Relaxed crystal structures

BaCo2P2 (I4/mmm), relaxed in r2SCAN:
{"group": "I4/mmm", "cell": {"a": 3.806, "c": 12.327}, "sites": [["Ba", "2a", 0, 0, 0], ["Co", "4d", 0, 0.5, 0.25], ["P", "4e", 0, 0, 0.3387]]}

ZrCo2B2 (I4/mmm), relaxed in r2SCAN:
{"group": "I4/mmm", "cell": {"a": 3.461, "c": 8.522}, "sites": [["Zr", "2a", 0, 0, 0], ["Co", "4d", 0, 0.5, 0.25], ["B", "4e", 0, 0, 0.3802]]}

CaCo2B2 (Cccm), relaxed in r2SCAN:
{"group": "Cccm", "cell": {"a": 5.514, "b": 8.736, "c": 10.037}, "sites": [["Ca", "4a", 0, 0, 0.25], ["Ca", "4e", 0.25, 0.25, 0], ["Co", "8j", 0, 0.5, 0.1256], ["Co", "8k", 0.25, 0.25, 0.3735], ["B", "8h", 0, 0.3245, 0.25], ["B", "8l", 0.2396, 0.5815, 0]]}
